Relaxed structures from a DFT study of Mn at the coincidence interface of Ru(0001) with N-terminated TiN(111)

They can include metastable forms and reference structures, such as a clean host or a free molecule. Learned potentials proposed many of the starting structures, and made any amorphous part.

A slab (MnN52Ru95Ti39, net moment 2.6 μB), relaxed in r2SCAN with the first 42 atoms held:
187
Lattice="10.8172 0 0 -5.4086 9.368 0 0 0 32.32" pbc="T T F"
Ti 9.144 0.447 12.426
Ti 2.055 4.119 12.426
Ti -0.004 6.265 12.419
Ti 2.906 6.959 12.419
Ti -2.037 8.423 12.426
Ti 0.85 9.132 12.419
Ti 4.148 1.972 12.506
Ti 7.049 2.635 12.461
Ti -0.861 3.333 12.506
Ti 4.997 4.84 12.461
Ti -2.885 5.514 12.461
Ti 5.874 7.683 12.506
Ti 1.251 1.207 12.551
N 6.66 4.33 13.327
N 5.814 1.442 13.391
N 8.689 2.129 13.389
N 3.739 3.672 13.389
N -1.234 5.041 13.391
N 4.582 6.506 13.391
N -3.267 7.187 13.389
N 2.965 0.698 13.546
N 0.834 2.946 13.546
N 1.654 5.78 13.539
N -0.399 7.939 13.539
N 2.498 8.637 13.539
N 5.362 9.345 13.546
Ru 1.289 4.349 15.199
Ru -1.455 8.971 15.199
Ru 3.919 9.037 15.199
Ru 2.671 1.917 15.264
Ru 5.382 1.933 15.306
Ru 8.087 2.047 15.318
Ru -0.074 2.081 15.264
Ru 3.969 4.234 15.318
Ru 6.66 4.33 15.319
Ru -1.444 4.422 15.306
Ru 2.573 6.64 15.287
Ru 5.222 6.634 15.306
Ru -2.895 6.707 15.318
Ru -0.114 6.713 15.287
Ru -4.252 8.99 15.264
Ru 1.293 9.004 15.287
N 0.007 0.008 6.517
N 2.911 0.729 6.517
N 5.824 1.448 6.505
N 8.743 2.166 6.506
N 0.835 2.884 6.516
N 3.744 3.607 6.506
N 6.659 4.33 6.498
N -1.245 5.047 6.505
N 1.667 5.767 6.502
N 4.581 6.494 6.505
N -3.325 7.216 6.506
N -0.417 7.935 6.502
N 2.502 8.655 6.502
Ti 1.251 7.452 7.243
Ti 4.575 0.246 7.259
Ti 7.489 0.969 7.252
Ti -0.415 1.687 7.271
Ti 2.5 2.409 7.271
Ti 5.41 3.131 7.252
Ti 8.322 3.848 7.251
Ti 0.421 4.567 7.259
Ti 3.334 5.292 7.252
Ti 6.245 6.011 7.252
Ti -1.662 6.728 7.252
Ti 4.165 8.176 7.26
Ti -3.741 8.892 7.272
N 9.162 0.487 8.802
N 1.251 1.207 8.824
N 4.157 1.929 8.804
N 7.078 2.651 8.793
N -0.827 3.363 8.804
N 2.08 4.084 8.802
N 4.997 4.807 8.793
N -2.913 5.531 8.793
N 0.001 6.249 8.787
N 2.918 6.971 8.787
N 5.832 7.698 8.804
N -2.081 8.418 8.803
N 0.834 9.136 8.787
Ti 0.008 0.006 9.946
Ti 2.912 0.732 9.946
Ti 5.809 1.436 9.915
Ti 8.737 2.157 9.916
Ti 0.833 2.884 9.945
Ti 3.74 3.617 9.917
Ti 6.659 4.33 9.887
Ti -1.226 5.04 9.915
Ti 1.672 5.784 9.904
Ti 4.578 6.514 9.916
Ti -3.315 7.215 9.917
Ti -0.405 7.922 9.904
Ti 2.486 8.652 9.905
N 4.578 0.24 11.142
N 7.492 0.962 11.126
N 5.406 3.124 11.11
N 8.33 3.848 11.11
N 0.425 4.572 11.142
N 3.326 5.293 11.126
N 6.242 6.018 11.11
N -1.657 6.735 11.126
N 1.251 7.452 11.138
N 4.159 8.178 11.142
N -0.404 1.688 11.176
N 2.495 2.399 11.176
N -3.747 8.902 11.176
Ru -0.105 0.438 17.336
Ru 2.595 0.418 17.336
Ru 5.297 0.414 17.345
Ru 8.017 0.429 17.336
Ru 1.261 2.766 17.337
Ru -0.086 5.107 17.348
Ru 2.604 5.103 17.337
Ru -1.459 7.457 17.337
Ru 1.25 7.454 17.335
Ru 3.949 7.469 17.347
Ru -1.435 2.777 17.364
Ru 3.952 2.751 17.364
Ru 6.664 2.775 17.382
Ru -2.813 5.112 17.372
Ru 5.308 5.103 17.372
Ru -4.173 7.465 17.364
Ru -0.095 1.993 19.49
Ru 2.604 1.981 19.489
Ru 5.315 1.984 19.483
Ru 8.016 1.994 19.483
Ru -1.453 4.338 19.495
Ru 1.258 4.327 19.473
Ru 3.96 4.322 19.496
Ru 6.661 4.33 19.494
Ru -2.811 6.673 19.483
Ru -0.104 6.672 19.468
Ru 2.604 6.668 19.468
Ru 5.3 6.668 19.483
Ru -4.164 9.015 19.491
Ru -1.458 9.008 19.471
Ru 1.253 9.017 19.477
Ru 3.954 9.019 19.471
Ru -0.105 0.428 21.64
Ru 2.607 0.428 21.639
Ru 5.307 0.424 21.633
Ru 8.012 0.424 21.629
Ru -1.451 2.771 21.631
Ru 1.25 2.772 21.636
Ru 3.954 2.768 21.63
Ru -2.804 5.113 21.635
Ru -0.101 5.113 21.641
Ru 2.602 5.111 21.637
Ru 5.305 5.112 21.636
Ru -4.16 7.453 21.634
Ru -1.451 7.456 21.63
Ru 1.25 7.457 21.631
Ru 3.951 7.454 21.633
Ru 6.66 2.768 21.651
Ru -0.096 1.989 23.767
Ru 2.596 1.988 23.768
Ru 5.319 1.995 23.755
Ru 7.999 1.995 23.755
Ru -1.459 4.328 23.776
Ru 1.25 4.332 23.767
Ru 3.958 4.327 23.776
Ru 6.658 4.316 23.758
Ru -2.804 6.679 23.765
Ru -0.1 6.672 23.768
Ru 2.6 6.672 23.767
Ru 5.303 6.678 23.766
Ru -4.159 9.015 23.762
Ru -1.458 9.01 23.764
Ru 1.25 9.02 23.774
Ru 3.955 9.01 23.764
Ru -0.105 0.431 25.809
Ru 2.607 0.431 25.81
Ru 5.285 0.398 25.813
Ru 8.035 0.395 25.813
Ru -1.415 2.764 25.813
Ru 1.25 2.772 25.816
Ru 3.917 2.762 25.813
Ru -2.791 5.15 25.813
Ru -0.105 5.112 25.82
Ru 2.606 5.109 25.818
Ru 5.294 5.149 25.813
Ru -4.159 7.449 25.807
Ru -1.448 7.453 25.813
Ru 1.251 7.46 25.817
Ru 3.95 7.452 25.813
Mn 6.658 2.769 26.015

A slab (MnN52Ru95Ti39, net moment 1.5 μB), relaxed in r2SCAN with the first 42 atoms held:
187
Lattice="10.8172 0 0 -5.4086 9.368 0 0 0 32.32" pbc="T T F"
Ti 9.144 0.447 12.426
Ti 2.055 4.119 12.426
Ti -0.004 6.265 12.419
Ti 2.906 6.959 12.419
Ti -2.037 8.423 12.426
Ti 0.85 9.132 12.419
Ti 4.148 1.972 12.506
Ti 7.049 2.635 12.461
Ti -0.861 3.333 12.506
Ti 4.997 4.84 12.461
Ti -2.885 5.514 12.461
Ti 5.874 7.683 12.506
Ti 1.251 1.207 12.551
N 6.66 4.33 13.327
N 5.814 1.442 13.391
N 8.689 2.129 13.389
N 3.739 3.672 13.389
N -1.234 5.041 13.391
N 4.582 6.506 13.391
N -3.267 7.187 13.389
N 2.965 0.698 13.546
N 0.834 2.946 13.546
N 1.654 5.78 13.539
N -0.399 7.939 13.539
N 2.498 8.637 13.539
N 5.362 9.345 13.546
Ru 1.289 4.349 15.199
Ru -1.455 8.971 15.199
Ru 3.919 9.037 15.199
Ru 2.671 1.917 15.264
Ru 5.382 1.933 15.306
Ru 8.087 2.047 15.318
Ru -0.074 2.081 15.264
Ru 3.969 4.234 15.318
Ru 6.66 4.33 15.319
Ru -1.444 4.422 15.306
Ru 2.573 6.64 15.287
Ru 5.222 6.634 15.306
Ru -2.895 6.707 15.318
Ru -0.114 6.713 15.287
Ru -4.252 8.99 15.264
Ru 1.293 9.004 15.287
N 0.007 0.008 6.517
N 2.911 0.729 6.517
N 5.824 1.448 6.506
N 8.743 2.166 6.507
N 0.835 2.884 6.517
N 3.744 3.607 6.507
N 6.659 4.33 6.499
N -1.244 5.047 6.505
N 1.667 5.767 6.503
N 4.581 6.494 6.506
N -3.325 7.216 6.507
N -0.417 7.935 6.503
N 2.502 8.655 6.503
Ti 1.251 7.452 7.244
Ti 4.575 0.246 7.26
Ti 7.489 0.969 7.253
Ti -0.415 1.687 7.272
Ti 2.499 2.409 7.272
Ti 5.411 3.131 7.252
Ti 8.322 3.848 7.252
Ti 0.421 4.567 7.26
Ti 3.334 5.292 7.253
Ti 6.245 6.011 7.252
Ti -1.662 6.728 7.253
Ti 4.165 8.176 7.261
Ti -3.741 8.893 7.272
N 9.162 0.487 8.803
N 1.251 1.207 8.825
N 4.157 1.929 8.804
N 7.078 2.651 8.793
N -0.827 3.363 8.804
N 2.08 4.084 8.803
N 4.997 4.807 8.793
N -2.913 5.531 8.793
N 0.001 6.249 8.787
N 2.918 6.971 8.788
N 5.832 7.698 8.804
N -2.081 8.418 8.803
N 0.834 9.136 8.788
Ti 0.008 0.006 9.946
Ti 2.913 0.732 9.946
Ti 5.809 1.435 9.916
Ti 8.737 2.157 9.917
Ti 0.832 2.884 9.946
Ti 3.74 3.617 9.917
Ti 6.659 4.33 9.888
Ti -1.226 5.04 9.916
Ti 1.672 5.783 9.904
Ti 4.578 6.513 9.916
Ti -3.314 7.215 9.917
Ti -0.405 7.922 9.904
Ti 2.486 8.652 9.905
N 4.578 0.24 11.143
N 7.492 0.962 11.126
N 5.407 3.124 11.11
N 8.33 3.847 11.11
N 0.425 4.571 11.142
N 3.326 5.293 11.126
N 6.242 6.018 11.11
N -1.657 6.735 11.126
N 1.251 7.452 11.138
N 4.159 8.178 11.142
N -0.403 1.688 11.176
N 2.495 2.399 11.176
N -3.747 8.902 11.176
Ru -0.107 0.435 17.339
Ru 2.595 0.418 17.335
Ru 5.294 0.414 17.345
Ru 8.018 0.429 17.338
Ru 1.261 2.766 17.334
Ru -0.085 5.107 17.347
Ru 2.602 5.103 17.334
Ru -1.46 7.456 17.336
Ru 1.25 7.453 17.338
Ru 3.949 7.471 17.349
Ru -1.437 2.775 17.369
Ru 3.951 2.75 17.364
Ru 6.664 2.775 17.372
Ru -2.814 5.112 17.373
Ru 5.309 5.103 17.372
Ru -4.173 7.465 17.368
Ru -0.095 1.992 19.49
Ru 2.604 1.981 19.489
Ru 5.313 1.984 19.482
Ru 8.013 1.994 19.482
Ru -1.454 4.337 19.485
Ru 1.256 4.327 19.471
Ru 3.958 4.322 19.483
Ru 6.659 4.33 19.493
Ru -2.813 6.671 19.486
Ru -0.105 6.671 19.467
Ru 2.604 6.667 19.465
Ru 5.3 6.667 19.483
Ru -4.163 9.016 19.489
Ru -1.459 9.01 19.471
Ru 1.25 9.017 19.464
Ru 3.953 9.021 19.488
Ru -0.107 0.423 21.63
Ru 2.603 0.427 21.639
Ru 5.306 0.424 21.636
Ru 8.011 0.423 21.619
Ru -1.453 2.766 21.633
Ru 1.249 2.771 21.639
Ru 3.953 2.767 21.634
Ru 6.658 2.768 21.638
Ru -2.807 5.112 21.638
Ru -0.101 5.114 21.636
Ru 2.598 5.112 21.631
Ru 5.304 5.112 21.638
Ru -4.163 7.457 21.633
Ru -1.452 7.457 21.632
Ru 1.252 7.455 21.625
Ru 3.95 7.457 21.625
Ru -0.106 1.991 23.77
Ru 2.6 1.988 23.773
Ru 5.303 1.988 23.77
Ru 8.013 1.99 23.767
Ru -1.455 4.327 23.765
Ru 1.249 4.33 23.768
Ru 3.951 4.329 23.769
Ru 6.656 4.33 23.772
Ru -2.81 6.675 23.765
Ru -0.102 6.674 23.763
Ru 2.595 6.673 23.765
Ru 5.308 6.674 23.768
Ru -4.159 9.011 23.77
Ru -1.457 9.015 23.768
Ru 1.248 9.01 23.765
Mn 3.952 9.015 23.779
Ru -0.113 0.42 25.807
Ru 2.602 0.429 25.816
Ru 5.309 0.425 25.813
Ru 8.02 0.42 25.804
Ru -1.456 2.777 25.804
Ru 1.249 2.769 25.816
Ru 3.954 2.768 25.817
Ru 6.66 2.768 25.812
Ru -2.8 5.116 25.811
Ru -0.108 5.119 25.813
Ru 2.6 5.112 25.813
Ru 5.305 5.112 25.812
Ru -4.155 7.45 25.804
Ru -1.453 7.446 25.813
Ru 1.242 7.448 25.802
Ru 3.952 7.465 25.804

A slab (MnN52Ru96Ti39, net moment 3.8 μB), relaxed in r2SCAN with the first 42 atoms held:
188
Lattice="10.8172 0 0 -5.4086 9.368 0 0 0 32.32" pbc="T T F"
Ti 9.144 0.447 12.426
Ti 2.055 4.119 12.426
Ti -0.004 6.265 12.419
Ti 2.906 6.959 12.419
Ti -2.037 8.423 12.426
Ti 0.85 9.132 12.419
Ti 4.148 1.972 12.506
Ti 7.049 2.635 12.461
Ti -0.861 3.333 12.506
Ti 4.997 4.84 12.461
Ti -2.885 5.514 12.461
Ti 5.874 7.683 12.506
Ti 1.251 1.207 12.551
N 6.66 4.33 13.327
N 5.814 1.442 13.391
N 8.689 2.129 13.389
N 3.739 3.672 13.389
N -1.234 5.041 13.391
N 4.582 6.506 13.391
N -3.267 7.187 13.389
N 2.965 0.698 13.546
N 0.834 2.946 13.546
N 1.654 5.78 13.539
N -0.399 7.939 13.539
N 2.498 8.637 13.539
N 5.362 9.345 13.546
Ru 1.289 4.349 15.199
Ru -1.455 8.971 15.199
Ru 3.919 9.037 15.199
Ru 2.671 1.917 15.264
Ru 5.382 1.933 15.306
Ru 8.087 2.047 15.318
Ru -0.074 2.081 15.264
Ru 3.969 4.234 15.318
Ru 6.66 4.33 15.319
Ru -1.444 4.422 15.306
Ru 2.573 6.64 15.287
Ru 5.222 6.634 15.306
Ru -2.895 6.707 15.318
Ru -0.114 6.713 15.287
Ru -4.252 8.99 15.264
Ru 1.293 9.004 15.287
N 0.007 0.008 6.517
N 2.911 0.729 6.517
N 5.824 1.448 6.505
N 8.743 2.166 6.507
N 0.835 2.884 6.517
N 3.744 3.607 6.507
N 6.66 4.33 6.499
N -1.245 5.047 6.505
N 1.667 5.767 6.502
N 4.581 6.494 6.505
N -3.325 7.216 6.507
N -0.417 7.935 6.502
N 2.502 8.655 6.503
Ti 1.251 7.452 7.243
Ti 4.575 0.246 7.26
Ti 7.489 0.969 7.253
Ti -0.415 1.687 7.272
Ti 2.499 2.409 7.272
Ti 5.411 3.131 7.252
Ti 8.322 3.848 7.252
Ti 0.421 4.567 7.26
Ti 3.334 5.292 7.253
Ti 6.245 6.011 7.252
Ti -1.662 6.728 7.253
Ti 4.165 8.176 7.26
Ti -3.741 8.893 7.272
N 9.162 0.487 8.802
N 1.251 1.207 8.825
N 4.157 1.929 8.804
N 7.077 2.651 8.793
N -0.827 3.363 8.804
N 2.08 4.084 8.802
N 4.997 4.807 8.793
N -2.913 5.531 8.793
N 0.001 6.249 8.787
N 2.918 6.972 8.787
N 5.832 7.697 8.804
N -2.081 8.418 8.803
N 0.834 9.137 8.787
Ti 0.008 0.006 9.946
Ti 2.912 0.731 9.946
Ti 5.809 1.436 9.916
Ti 8.737 2.157 9.917
Ti 0.833 2.884 9.945
Ti 3.739 3.617 9.917
Ti 6.659 4.33 9.888
Ti -1.226 5.04 9.916
Ti 1.672 5.783 9.905
Ti 4.578 6.513 9.916
Ti -3.315 7.215 9.917
Ti -0.405 7.922 9.905
Ti 2.486 8.652 9.905
N 4.577 0.24 11.142
N 7.492 0.962 11.126
N 5.406 3.124 11.11
N 8.33 3.847 11.11
N 0.425 4.571 11.142
N 3.326 5.293 11.126
N 6.242 6.018 11.11
N -1.657 6.735 11.126
N 1.251 7.452 11.138
N 4.159 8.178 11.142
N -0.404 1.688 11.176
N 2.495 2.399 11.176
N -3.747 8.902 11.176
Ru -0.105 0.438 17.336
Ru 2.595 0.418 17.336
Ru 5.295 0.414 17.346
Ru 8.017 0.429 17.337
Ru 1.261 2.766 17.336
Ru -0.084 5.107 17.347
Ru 2.602 5.104 17.335
Ru -1.459 7.456 17.336
Ru 1.251 7.452 17.334
Ru 3.948 7.469 17.347
Ru -1.436 2.776 17.366
Ru 3.952 2.751 17.365
Ru 6.664 2.775 17.374
Ru -2.814 5.112 17.373
Ru 5.309 5.103 17.373
Ru -4.173 7.465 17.364
Ru -0.098 1.991 19.492
Ru 2.604 1.98 19.489
Ru 5.315 1.983 19.485
Ru 8.016 1.993 19.486
Ru -1.455 4.336 19.485
Ru 1.256 4.326 19.471
Ru 3.959 4.322 19.484
Ru 6.66 4.329 19.495
Ru -2.813 6.672 19.482
Ru -0.105 6.672 19.464
Ru 2.604 6.669 19.466
Ru 5.3 6.667 19.482
Ru -4.165 9.015 19.489
Ru -1.459 9.009 19.47
Ru 1.253 9.016 19.467
Ru 3.954 9.021 19.472
Ru -0.103 0.426 21.637
Ru 2.603 0.425 21.638
Ru 5.305 0.423 21.633
Ru 8.01 0.424 21.641
Ru -1.454 2.768 21.643
Ru 1.25 2.772 21.639
Ru 3.951 2.768 21.634
Ru 6.659 2.767 21.646
Ru -2.806 5.114 21.635
Ru -0.099 5.114 21.637
Ru 2.598 5.112 21.632
Ru 5.302 5.112 21.638
Ru -4.159 7.456 21.632
Ru -1.453 7.456 21.631
Ru 1.249 7.451 21.627
Ru 3.95 7.453 21.636
Ru -0.097 1.982 23.76
Ru 2.599 1.988 23.771
Ru 5.298 1.982 23.757
Ru 8.01 1.987 23.779
Ru -1.457 4.338 23.758
Ru 1.247 4.329 23.766
Ru 3.952 4.329 23.767
Ru 6.658 4.339 23.76
Ru -2.809 6.679 23.776
Ru -0.105 6.673 23.767
Ru 2.599 6.673 23.767
Ru 5.304 6.673 23.769
Ru -4.156 9.012 23.778
Ru -1.461 9.012 23.774
Ru 1.241 9.011 23.756
Ru 3.96 9.011 23.756
Ru -0.101 0.426 25.823
Ru 2.601 0.43 25.821
Ru 5.304 0.424 25.82
Ru 8.009 0.368 25.83
Ru -1.405 2.799 25.829
Ru 1.238 2.771 25.817
Ru 3.963 2.769 25.814
Ru 6.608 2.797 25.829
Ru -2.808 5.115 25.819
Ru -0.107 5.106 25.815
Ru 2.599 5.113 25.807
Ru 5.306 5.102 25.813
Ru -4.163 7.452 25.818
Ru -1.453 7.453 25.819
Ru 1.255 7.461 25.813
Ru 3.943 7.46 25.815
Mn 8.013 1.989 27.805

A slab (MnN52Ru96Ti39, net moment 4 μB), relaxed in r2SCAN with the first 42 atoms held:
188
Lattice="10.8172 0 0 -5.4086 9.368 0 0 0 32.32" pbc="T T F"
Ti 9.144 0.447 12.426
Ti 2.055 4.119 12.426
Ti -0.004 6.265 12.419
Ti 2.906 6.959 12.419
Ti -2.037 8.423 12.426
Ti 0.85 9.132 12.419
Ti 4.148 1.972 12.506
Ti 7.049 2.635 12.461
Ti -0.861 3.333 12.506
Ti 4.997 4.84 12.461
Ti -2.885 5.514 12.461
Ti 5.874 7.683 12.506
Ti 1.251 1.207 12.551
N 6.66 4.33 13.327
N 5.814 1.442 13.391
N 8.689 2.129 13.389
N 3.739 3.672 13.389
N -1.234 5.041 13.391
N 4.582 6.506 13.391
N -3.267 7.187 13.389
N 2.965 0.698 13.546
N 0.834 2.946 13.546
N 1.654 5.78 13.539
N -0.399 7.939 13.539
N 2.498 8.637 13.539
N 5.362 9.345 13.546
Ru 1.289 4.349 15.199
Ru -1.455 8.971 15.199
Ru 3.919 9.037 15.199
Ru 2.671 1.917 15.264
Ru 5.382 1.933 15.306
Ru 8.087 2.047 15.318
Ru -0.074 2.081 15.264
Ru 3.969 4.234 15.318
Ru 6.66 4.33 15.319
Ru -1.444 4.422 15.306
Ru 2.573 6.64 15.287
Ru 5.222 6.634 15.306
Ru -2.895 6.707 15.318
Ru -0.114 6.713 15.287
Ru -4.252 8.99 15.264
Ru 1.293 9.004 15.287
N 0.007 0.008 6.517
N 2.911 0.729 6.517
N 5.824 1.448 6.506
N 8.743 2.166 6.507
N 0.835 2.884 6.517
N 3.744 3.607 6.507
N 6.659 4.33 6.499
N -1.245 5.047 6.505
N 1.667 5.767 6.503
N 4.581 6.494 6.506
N -3.325 7.216 6.507
N -0.417 7.935 6.503
N 2.502 8.655 6.503
Ti 1.251 7.452 7.243
Ti 4.575 0.246 7.26
Ti 7.489 0.969 7.253
Ti -0.415 1.687 7.272
Ti 2.5 2.409 7.272
Ti 5.411 3.131 7.253
Ti 8.322 3.848 7.252
Ti 0.421 4.567 7.26
Ti 3.334 5.292 7.253
Ti 6.246 6.011 7.252
Ti -1.662 6.728 7.253
Ti 4.165 8.176 7.26
Ti -3.741 8.892 7.272
N 9.162 0.487 8.803
N 1.251 1.207 8.825
N 4.157 1.929 8.804
N 7.078 2.651 8.793
N -0.827 3.363 8.804
N 2.08 4.084 8.803
N 4.997 4.807 8.793
N -2.913 5.531 8.794
N 0.001 6.249 8.787
N 2.918 6.971 8.788
N 5.832 7.698 8.805
N -2.081 8.418 8.803
N 0.834 9.137 8.788
Ti 0.008 0.006 9.946
Ti 2.912 0.732 9.946
Ti 5.809 1.436 9.916
Ti 8.737 2.157 9.917
Ti 0.832 2.884 9.946
Ti 3.739 3.617 9.917
Ti 6.659 4.33 9.888
Ti -1.226 5.04 9.916
Ti 1.672 5.784 9.905
Ti 4.578 6.513 9.916
Ti -3.315 7.215 9.917
Ti -0.405 7.922 9.905
Ti 2.486 8.652 9.905
N 4.577 0.24 11.143
N 7.492 0.962 11.126
N 5.406 3.124 11.11
N 8.33 3.847 11.11
N 0.425 4.571 11.142
N 3.326 5.293 11.126
N 6.242 6.018 11.11
N -1.657 6.735 11.126
N 1.251 7.452 11.139
N 4.159 8.178 11.142
N -0.404 1.688 11.177
N 2.495 2.4 11.176
N -3.747 8.902 11.177
Ru -0.105 0.437 17.337
Ru 2.594 0.418 17.337
Ru 5.295 0.414 17.346
Ru 8.018 0.43 17.336
Ru 1.261 2.765 17.336
Ru -0.085 5.107 17.347
Ru 2.602 5.104 17.336
Ru -1.461 7.457 17.336
Ru 1.25 7.452 17.334
Ru 3.95 7.469 17.347
Ru 3.951 2.749 17.364
Ru -1.436 2.775 17.364
Ru 6.665 2.775 17.371
Ru -2.814 5.113 17.373
Ru 5.309 5.104 17.372
Ru -4.173 7.465 17.365
Ru -0.097 1.992 19.491
Ru 2.604 1.981 19.491
Ru 5.314 1.983 19.483
Ru 8.016 1.993 19.483
Ru -1.453 4.337 19.481
Ru 1.256 4.328 19.474
Ru 3.957 4.322 19.481
Ru 6.66 4.33 19.493
Ru -2.813 6.672 19.484
Ru -0.103 6.671 19.468
Ru 2.603 6.667 19.468
Ru 5.3 6.667 19.484
Ru -4.165 9.015 19.493
Ru -1.458 9.009 19.472
Ru 1.252 9.015 19.463
Ru 3.954 9.02 19.471
Ru -0.104 0.426 21.642
Ru 2.603 0.426 21.642
Ru 5.304 0.424 21.635
Ru 8.013 0.424 21.63
Ru -1.452 2.766 21.632
Ru 1.25 2.771 21.643
Ru 3.952 2.765 21.632
Ru 6.659 2.767 21.636
Ru -2.808 5.115 21.637
Ru -0.1 5.114 21.643
Ru 2.598 5.112 21.639
Ru 5.305 5.113 21.636
Ru -4.16 7.455 21.636
Ru -1.453 7.456 21.636
Ru 1.249 7.453 21.634
Ru 3.951 7.454 21.64
Ru -1.466 4.324 23.749
Ru 3.962 4.323 23.748
Ru 1.25 9.026 23.748
Ru -0.104 1.987 23.774
Ru 2.6 1.987 23.774
Ru 5.304 1.988 23.773
Ru 8.01 1.987 23.773
Ru 1.248 4.327 23.762
Ru 6.656 4.331 23.774
Ru -2.809 6.674 23.772
Ru -0.107 6.675 23.762
Ru 2.602 6.672 23.762
Ru 5.305 6.673 23.773
Ru -4.16 9.015 23.773
Ru -1.457 9.015 23.77
Ru 3.953 9.015 23.77
Ru -0.103 0.428 25.819
Ru 2.601 0.428 25.819
Ru 5.308 0.423 25.814
Ru 8.009 0.423 25.815
Ru -1.452 2.772 25.814
Ru 1.248 2.772 25.827
Ru 3.95 2.77 25.814
Ru 6.658 2.768 25.814
Ru -2.804 5.114 25.812
Ru -0.134 5.095 25.827
Ru 2.632 5.093 25.827
Ru 5.301 5.113 25.813
Ru -4.162 7.453 25.816
Ru -1.452 7.453 25.826
Ru 1.248 7.49 25.824
Ru 3.947 7.451 25.825
Mn 1.246 5.897 27.858
